Relaxed structures from a DFT study of gaseous CrOCl4; name: tetrachlorooxochromium

They can include metastable forms and fragments. An ion may have rearranged or come apart. Learned potentials proposed many of the starting structures.

The neutral form of CrOCl4 (4 Cl, 1 Cr and 1 O atoms, singlet), relaxed in ωB97X-D3(BJ):
6
pbc="F F F"
Cr -0.053 -0.23 -0.046
O -1.094 -1.033 -0.768
Cl 1.852 -0.954 -0.722
Cl 0.266 1.705 -1.232
Cl -1.089 1.604 0.853
Cl 0.118 -1.093 1.915

The cation of CrOCl4 (4 Cl, 1 Cr and 1 O atoms, charge +1, doublet), relaxed in ωB97X-D3(BJ):
6
pbc="F F F"
Cr 0.536 -0.066 -0.469
O -0.064 -1.136 -1.333
Cl -1.975 -0.652 1.648
Cl 1.765 -0.678 1.066
Cl 1.028 1.678 -1.471
Cl -1.29 0.854 0.56

The anion of CrOCl4 (4 Cl, 1 Cr and 1 O atoms, charge -1, doublet), relaxed in ωB97X-D3(BJ):
6
pbc="F F F"
Cr -0.009 -0.096 -0.084
O -0.113 -1.231 -1.07
Cl -1.158 -0.805 1.706
Cl 1.834 -0.535 1.109
Cl 1.217 1.454 -1.141
Cl -1.772 1.213 -0.521
